Relaxed structures from a DFT study of Si on As's site at the Ga core of the 90° Shockley partial in GaAs (F-43m)

They can include metastable forms and reference structures, such as a clean host or a free molecule. Learned potentials proposed many of the starting structures, and made any amorphous part.

The defect in the dipole's cell (As287Ga288Si, charge -1), relaxed in r2SCAN:
576
Lattice="19.6274 -19.6999 0.0151 21.968 19.6999 -0.0305 0 0 16.0337" pbc="T T T"
As 15.682 -13.53 0.01
As 22.626 -13.543 0.006
Ga 18.005 -12.709 0.011
As 10.982 -10.246 0.021
As 17.971 -10.249 0.007
Ga 20.292 -9.434 0.005
As 20.326 -6.975 0.006
As 27.201 -6.991 -0.001
Ga 22.642 -6.153 0.002
Ga 29.504 -6.203 0.018
Ga 8.589 -6.098 0.017
Ga 15.703 -6.135 0
As 8.523 -3.653 0.016
As 22.765 -3.692 0
As 29.561 -3.744 0.012
Ga 3.813 -2.863 0.012
Ga 18.186 -2.868 0
Ga 25.083 -2.863 -0.007
As 18.531 -0.424 -0.002
Ga 1.109 0.413 0.02
As 35.446 2.829 0.003
As 21.139 2.87 -0.005
Ga 16.634 3.75 -0.002
Ga 23.468 3.708 -0.007
Ga 37.759 3.713 -0.013
As 30.602 6.11 0.03
As 16.712 6.186 0.005
As 23.58 6.162 -0.003
Ga 19.002 6.991 -0.002
Ga 25.908 6.978 0.001
Ga 32.94 6.967 -0.001
As 12.132 9.407 -0.013
As 19.023 9.439 0.002
As 25.944 9.437 -0.002
Ga 14.427 10.201 0.025
Ga 21.319 10.266 -0.007
Ga 28.269 10.265 0.01
As 21.28 12.721 -0.01
As 28.244 12.724 -0.007
Ga 16.685 13.463 -0.01
Ga 23.583 13.547 -0.013
As 23.473 16.001 -0.023
Ga 18.848 16.8 -0.021
As 3.447 -0.413 0.072
Ga 7.982 0.358 0.058
Ga 30.586 3.625 0.085
As 14.402 12.642 0.068
Ga 31.87 -3.016 0.214
Ga 13.848 0.617 0.293
As 32.426 -0.626 0.722
Ga 11.577 0.593 1.298
As 34.72 -0.614 1.742
As 12.242 -3.572 1.84
Ga 12.184 -6.04 1.945
As 28.79 -0.473 1.949
Ga 24.325 0.428 1.932
As 10.981 2.938 1.901
Ga 6.501 3.745 1.95
Ga 8.705 7.004 1.942
As 16.983 -16.815 2.011
Ga 19.291 -15.986 2.014
As 19.173 -13.534 2.011
As 26.047 -13.511 1.988
Ga 14.475 -12.74 2.015
Ga 21.481 -12.718 2.008
As 14.468 -10.26 2.008
As 21.442 -10.261 2.006
As 28.305 -10.261 1.988
Ga 30.614 -9.512 2
Ga 9.819 -9.377 2.029
Ga 16.804 -9.43 2.014
Ga 23.744 -9.436 2.006
As 30.604 -7.083 2.008
As 16.842 -6.963 2.018
As 23.77 -6.982 2.005
As 9.831 -6.89 2.012
Ga 19.178 -6.151 2.011
Ga 26.074 -6.175 2
As 5.026 -3.667 2.025
As 19.307 -3.691 2.015
As 26.166 -3.717 1.998
Ga 35.104 -3.034 2.007
Ga 21.642 -2.857 2.001
Ga 28.469 -2.932 2.013
Ga 7.35 -2.784 2.05
Ga 14.676 -2.814 1.981
As 21.972 -0.409 1.983
Ga 17.496 0.405 2.032
Ga 39.272 0.431 1.971
As 4.241 2.869 1.998
As 17.714 2.865 2.002
As 24.636 2.875 1.986
Ga 34.156 3.579 2.008
Ga 20.014 3.696 2.003
Ga 27.007 3.674 1.997
Ga 13.216 3.82 1.966
As 27.088 6.143 2
As 34.102 6.079 1.994
As 13.274 6.241 2.001
As 20.127 6.152 2.002
Ga 15.575 6.985 2.009
Ga 22.432 6.987 2.002
Ga 29.436 6.951 2.04
As 15.582 9.421 2.025
As 22.47 9.445 2.001
As 29.464 9.437 2.013
Ga 17.87 10.241 2.007
Ga 24.785 10.274 2
As 17.831 12.689 2.007
As 24.76 12.734 1.995
Ga 20.115 13.525 1.995
Ga 27.079 13.575 1.998
As 20.003 15.978 1.983
Ga 22.284 16.817 1.979
As 21.955 19.274 1.984
Ga 32.889 -6.305 2.114
As 15.213 -0.405 2.059
Ga 4.648 0.417 2.066
As 31.708 2.775 2.137
As 32.853 -3.872 2.238
As 7.016 -0.335 2.193
Ga 31.034 0.4 2.451
As 11.768 -0.351 3.633
Ga 11.208 -2.741 3.901
As 38.073 -0.429 3.913
Ga 27.645 0.408 3.903
Ga 35.691 0.417 3.88
Ga 9.864 3.8 3.917
As 9.845 6.233 3.943
As 20.441 -16.825 4.018
Ga 22.736 -15.999 4.018
As 15.678 -13.542 4.014
As 22.621 -13.547 4.014
Ga 18.003 -12.718 4.013
Ga 24.914 -12.727 4.006
As 10.983 -10.257 4.025
As 17.974 -10.259 4.012
As 24.866 -10.278 4.007
Ga 27.161 -9.481 3.997
Ga 13.308 -9.384 4.006
Ga 20.294 -9.442 4.01
As 20.329 -6.984 4.009
As 27.158 -7.046 4.005
As 13.327 -6.9 3.983
Ga 29.466 -6.336 4.011
Ga 22.641 -6.154 4.006
Ga 15.683 -6.108 4.022
Ga 8.679 -5.989 4.023
As 29.46 -3.919 4.001
As 36.234 -3.767 4.031
As 22.761 -3.698 4.002
As 15.782 -3.643 4.029
As 8.705 -3.484 4.024
Ga 3.785 -2.876 4.016
Ga 25.074 -2.875 3.998
Ga 18.161 -2.849 4.018
As 3.436 -0.423 4.018
As 25.347 -0.421 3.973
Ga 1.124 0.419 3.997
Ga 14.062 0.391 4.047
Ga 20.874 0.42 4.024
As 28.148 2.831 4.024
As 14.287 2.867 3.955
As 21.155 2.872 4.003
As 35.416 2.86 3.996
As 7.579 2.995 3.985
Ga 16.578 3.679 4.001
Ga 23.484 3.705 3.995
Ga 37.756 3.701 3.978
As 16.681 6.136 4.011
As 23.596 6.167 4
Ga 12.136 7.012 4.001
Ga 18.978 6.959 4.006
Ga 25.926 6.993 4.001
Ga 32.942 6.952 4.008
As 12.128 9.442 4.009
As 19.01 9.413 4.007
As 25.971 9.462 4
Ga 14.436 10.192 4.037
Ga 21.306 10.251 4.005
Ga 28.302 10.31 4.008
As 21.27 12.706 4
As 28.309 12.792 3.997
Ga 16.686 13.481 4.019
Ga 23.571 13.534 3.995
As 23.454 15.987 3.987
Ga 18.849 16.819 3.98
As 18.529 -0.406 4.075
Ga 30.569 3.616 4.132
As 30.597 6.102 4.072
As 14.42 12.622 4.078
Ga 31.669 -3.044 4.241
Ga 8.066 0.598 4.272
As 31.155 -0.639 4.768
Ga 10.306 0.591 5.318
As 28.852 -0.62 5.762
As 34.774 -0.479 5.927
Ga 39.247 0.419 5.929
As 10.937 2.919 5.904
As 16.96 -16.825 6.016
Ga 19.275 -15.998 6.02
As 19.163 -13.542 6.021
As 26.045 -13.508 6.024
Ga 14.512 -12.7 6.019
Ga 21.473 -12.726 6.019
As 21.433 -10.269 6.018
As 28.307 -10.261 6.003
As 14.488 -10.235 6.006
Ga 30.609 -9.487 6.03
Ga 9.82 -9.384 6.029
Ga 16.82 -9.423 6.015
Ga 23.735 -9.446 6.009
As 30.602 -7.056 6.039
As 16.858 -6.965 6.01
As 23.756 -6.995 6.013
As 9.831 -6.895 6.027
Ga 19.191 -6.152 6.013
Ga 26.06 -6.204 6.01
Ga 12.18 -6.046 6.006
As 26.127 -3.756 6.01
As 5.002 -3.696 6.013
As 19.32 -3.697 6.008
As 12.232 -3.561 6.002
Ga 28.425 -3.025 5.985
Ga 21.653 -2.864 6.009
Ga 35.076 -2.943 6.018
Ga 7.313 -2.807 6.008
As 21.991 -0.417 6.018
Ga 24.307 0.44 5.998
As 4.236 2.874 6.012
As 17.697 2.863 6.012
As 24.621 2.885 6.008
Ga 6.505 3.748 6.015
Ga 13.228 3.704 5.968
Ga 20.012 3.686 6.004
Ga 26.975 3.703 6.001
Ga 34.235 3.694 6.038
As 20.123 6.146 6.009
As 13.255 6.157 5.99
As 27.078 6.164 6.013
As 34.156 6.156 6.011
Ga 8.71 6.998 5.963
Ga 15.551 6.953 6.017
Ga 22.432 6.977 6.004
Ga 29.421 6.98 6.048
As 15.572 9.397 6.038
As 22.469 9.436 6.006
As 29.458 9.455 6.021
Ga 17.865 10.218 6.011
Ga 24.784 10.261 6.004
As 17.837 12.666 6.01
As 24.752 12.719 5.998
Ga 20.114 13.529 6.002
Ga 27.069 13.552 5.995
As 20.003 15.987 5.989
Ga 22.287 16.826 5.989
As 21.969 19.285 5.966
Ga 32.897 -6.292 6.092
Ga 14.644 -2.781 6.056
As 6.752 -0.399 6.093
Ga 4.471 0.409 6.052
Ga 17.329 0.416 6.073
As 32.865 -3.858 6.172
As 14.941 -0.332 6.198
As 31.908 2.827 6.151
Ga 32.548 0.444 6.459
As 10.197 -0.388 7.631
Ga 10.819 -2.773 7.911
As 25.508 -0.419 7.939
Ga 27.898 0.421 7.899
Ga 35.926 0.393 7.883
Ga 9.875 3.764 7.926
As 20.433 -16.826 8.026
Ga 22.729 -16.001 8.027
As 15.683 -13.532 8.026
As 22.626 -13.542 8.024
Ga 18.006 -12.71 8.028
Ga 24.909 -12.684 8.016
As 17.973 -10.25 8.025
As 10.982 -10.247 8.038
As 24.879 -10.238 8.016
Ga 13.318 -9.411 8.014
Ga 20.293 -9.435 8.022
Ga 27.182 -9.439 8.006
As 20.327 -6.976 8.023
As 27.2 -6.99 8.016
As 13.358 -6.941 7.989
Ga 22.643 -6.153 8.019
Ga 29.503 -6.203 8.035
Ga 8.599 -6.109 8.033
Ga 15.707 -6.138 8.017
As 36.225 -3.795 8.005
As 8.505 -3.655 8.033
As 15.835 -3.683 8.013
As 22.766 -3.692 8.018
As 29.56 -3.744 8.029
Ga 3.814 -2.863 8.031
Ga 18.193 -2.868 8.017
Ga 25.084 -2.862 8.01
As 18.539 -0.424 8.019
As 38.22 -0.436 7.965
Ga 1.106 0.414 8.037
Ga 20.856 0.421 8.002
As 35.445 2.829 8.02
As 7.63 2.876 8
As 21.142 2.871 8.013
As 28.185 2.86 7.983
As 14.359 2.997 8.007
Ga 16.639 3.747 8.016
Ga 23.471 3.709 8.011
Ga 37.759 3.712 8.004
As 30.603 6.11 8.047
As 9.839 6.201 7.962
As 16.709 6.183 8.022
As 23.582 6.164 8.014
Ga 12.137 6.972 7.992
Ga 19.001 6.989 8.015
Ga 25.911 6.98 8.019
Ga 32.941 6.965 8.016
As 12.131 9.406 8.004
As 19.022 9.437 8.019
As 25.948 9.441 8.015
Ga 14.427 10.2 8.042
Ga 21.318 10.265 8.01
Ga 28.274 10.268 8.027
As 21.28 12.72 8.007
As 28.248 12.73 8.01
Ga 16.685 13.462 8.007
Ga 23.584 13.546 8.004
As 23.474 16.001 7.994
Ga 18.846 16.799 7.996
As 3.446 -0.414 8.093
Ga 7.905 0.391 8.078
Ga 30.586 3.625 8.102
As 14.402 12.641 8.085
Ga 31.869 -3.016 8.231
Ga 13.887 0.613 8.281
As 32.426 -0.626 8.739
Ga 11.643 0.6 9.316
As 34.719 -0.615 9.759
As 12.243 -3.565 9.869
As 10.969 2.925 9.912
As 16.983 -16.816 10.028
Ga 19.291 -15.986 10.032
As 19.173 -13.534 10.029
As 26.047 -13.51 10.005
Ga 14.475 -12.742 10.031
Ga 21.481 -12.718 10.027
As 14.47 -10.262 10.024
As 21.442 -10.262 10.024
As 28.305 -10.26 10.005
Ga 30.614 -9.513 10.018
Ga 9.82 -9.38 10.047
Ga 16.805 -9.431 10.031
Ga 23.744 -9.436 10.024
As 30.604 -7.083 10.024
As 16.844 -6.964 10.036
As 23.77 -6.982 10.022
As 9.831 -6.891 10.034
Ga 19.18 -6.152 10.028
Ga 26.074 -6.175 10.018
Ga 12.183 -6.045 9.959
As 5.028 -3.665 10.043
As 19.309 -3.692 10.034
As 26.167 -3.717 10.015
Ga 35.103 -3.034 10.024
Ga 21.644 -2.857 10.018
Ga 28.469 -2.931 10.03
Ga 14.685 -2.807 9.996
As 28.79 -0.473 9.966
As 21.974 -0.409 10.002
Ga 17.497 0.408 10.048
Ga 24.326 0.428 9.95
Ga 39.27 0.431 9.986
As 4.242 2.869 10.016
As 17.715 2.867 10.021
As 24.637 2.875 10.004
Ga 34.156 3.579 10.025
Ga 6.5 3.747 9.984
Ga 20.015 3.697 10.02
Ga 27.008 3.674 10.014
Ga 13.211 3.811 9.988
As 27.089 6.143 10.017
As 34.102 6.078 10.011
As 13.268 6.233 10.018
As 20.127 6.153 10.019
Ga 8.705 7.007 9.963
Ga 15.571 6.979 10.027
Ga 22.433 6.988 10.019
As 15.579 9.416 10.042
As 22.471 9.446 10.017
As 29.464 9.437 10.031
Ga 17.867 10.238 10.024
Ga 24.786 10.275 10.018
As 17.829 12.687 10.023
As 24.762 12.735 10.012
Ga 20.114 13.523 10.012
Ga 27.082 13.576 10.019
As 20.003 15.977 10
Ga 22.284 16.816 9.997
As 21.952 19.272 9.999
Ga 32.888 -6.305 10.131
Ga 7.352 -2.784 10.086
As 15.209 -0.397 10.079
Ga 4.654 0.418 10.082
Ga 29.437 6.951 10.057
As 7.036 -0.333 10.227
As 31.708 2.775 10.154
As 32.853 -3.873 10.255
Ga 31.033 0.4 10.469
As 11.741 -0.349 11.642
Ga 11.209 -2.741 11.939
As 38.073 -0.429 11.93
Ga 27.645 0.408 11.921
Ga 35.692 0.417 11.897
Ga 9.859 3.789 11.947
As 20.442 -16.825 12.034
Ga 22.738 -16 12.04
As 15.678 -13.542 12.031
As 22.622 -13.547 12.031
Ga 18.004 -12.718 12.031
Ga 24.915 -12.728 12.026
As 10.983 -10.257 12.043
As 17.974 -10.259 12.03
As 24.866 -10.279 12.025
Ga 27.161 -9.482 12.015
Ga 13.309 -9.384 12.019
Ga 20.294 -9.442 12.028
As 20.329 -6.984 12.027
As 27.158 -7.046 12.022
As 13.327 -6.901 11.997
Ga 29.466 -6.336 12.028
Ga 22.642 -6.154 12.024
Ga 15.682 -6.105 12.036
Ga 8.679 -5.987 12.047
As 29.46 -3.919 12.017
As 36.234 -3.768 12.048
As 22.761 -3.698 12.02
As 15.78 -3.64 12.047
Ga 3.787 -2.876 12.038
Ga 25.074 -2.875 12.015
Ga 18.159 -2.848 12.033
As 3.437 -0.423 12.03
As 25.348 -0.421 11.991
Ga 1.125 0.419 12.007
Ga 20.868 0.42 12.04
As 28.149 2.831 12.041
As 14.28 2.865 11.978
As 21.154 2.872 12.02
As 35.416 2.86 12.012
As 7.578 2.984 12.009
Ga 16.573 3.677 12.02
Ga 23.484 3.704 12.012
Ga 37.756 3.701 11.994
As 16.679 6.135 12.029
As 9.844 6.227 11.958
As 23.596 6.166 12.017
Ga 12.133 7.011 12.021
Ga 18.976 6.958 12.023
Ga 25.925 6.992 12.018
Ga 32.942 6.952 12.025
As 12.127 9.44 12.026
As 19.009 9.412 12.023
As 25.97 9.462 12.017
Ga 21.305 10.25 12.021
Ga 28.302 10.31 12.027
As 21.27 12.706 12.016
As 28.309 12.792 12.017
Ga 16.686 13.481 12.035
Ga 23.571 13.534 12.013
As 23.455 15.987 12.003
Ga 18.849 16.818 11.996
As 8.706 -3.484 12.053
As 18.521 -0.405 12.094
Ga 14.041 0.387 12.067
Ga 30.569 3.616 12.149
As 30.597 6.102 12.089
Ga 14.436 10.19 12.054
As 14.42 12.621 12.095
Ga 31.669 -3.044 12.259
Ga 8.123 0.594 12.317
As 31.155 -0.639 12.786
Ga 10.343 0.53 13.431
As 28.852 -0.621 13.779
As 34.776 -0.478 13.944
Ga 39.251 0.419 13.944
As 10.935 2.907 13.919
As 16.96 -16.824 14.032
Ga 19.276 -15.998 14.036
As 19.163 -13.542 14.038
As 26.047 -13.512 14.042
Ga 14.512 -12.698 14.035
Ga 21.474 -12.726 14.037
As 21.433 -10.269 14.035
As 28.308 -10.264 14.019
As 14.487 -10.233 14.022
Ga 30.608 -9.488 14.047
Ga 9.819 -9.381 14.047
Ga 16.819 -9.421 14.031
Ga 23.735 -9.446 14.027
As 16.856 -6.963 14.026
As 23.756 -6.995 14.03
As 9.83 -6.894 14.048
Ga 19.188 -6.151 14.029
Ga 26.06 -6.204 14.028
Ga 12.181 -6.043 14.019
As 26.127 -3.757 14.028
As 5.005 -3.694 14.032
As 19.317 -3.696 14.025
As 12.229 -3.571 14.032
Ga 28.425 -3.026 14.002
Ga 21.651 -2.864 14.026
Ga 35.077 -2.943 14.035
Ga 7.314 -2.792 14.043
As 21.988 -0.417 14.034
Ga 24.304 0.439 14.014
As 4.239 2.872 14.029
As 17.692 2.861 14.029
As 24.619 2.884 14.025
Ga 6.511 3.743 14.042
Ga 13.217 3.707 13.991
Ga 20.006 3.684 14.021
Ga 26.975 3.702 14.018
As 20.121 6.145 14.025
As 13.255 6.159 14.008
As 27.077 6.163 14.03
As 34.156 6.157 14.028
Ga 8.711 6.994 13.982
Ga 15.551 6.954 14.035
Ga 22.43 6.976 14.021
As 22.467 9.434 14.023
As 29.458 9.455 14.039
Ga 17.866 10.219 14.028
Ga 24.782 10.26 14.021
As 17.837 12.666 14.027
As 24.75 12.718 14.015
Ga 20.115 13.529 14.018
Ga 27.067 13.554 14.015
As 20.004 15.988 14.005
Ga 22.288 16.826 14.006
As 21.973 19.286 13.98
As 30.602 -7.056 14.055
Ga 32.897 -6.293 14.109
Ga 14.629 -2.78 14.072
As 6.753 -0.389 14.115
Ga 4.48 0.405 14.062
Ga 17.306 0.414 14.089
Ga 34.235 3.695 14.055
Ga 29.421 6.98 14.065
As 15.573 9.398 14.055
As 32.866 -3.858 14.189
As 14.916 -0.328 14.225
As 31.908 2.827 14.168
Ga 32.549 0.445 14.475
Si 10.215 -0.374 15.672
Ga 10.825 -2.681 15.927
Ga 27.898 0.42 15.915
Ga 35.929 0.393 15.9
Ga 9.87 3.753 15.943
As 20.433 -16.827 16.043
Ga 22.729 -16.003 16.042
Ga 24.911 -12.685 16.032
As 24.879 -10.239 16.033
Ga 13.317 -9.409 16.031
Ga 27.183 -9.441 16.022
As 13.356 -6.94 16.006
As 36.226 -3.794 16.021
As 15.83 -3.681 16.028
As 25.506 -0.42 15.955
As 38.224 -0.435 15.982
Ga 20.849 0.42 16.016
As 7.629 2.854 16.018
As 28.185 2.86 15.999
As 14.359 2.996 16.022
As 9.841 6.195 15.979
Ga 12.135 6.973 16.009
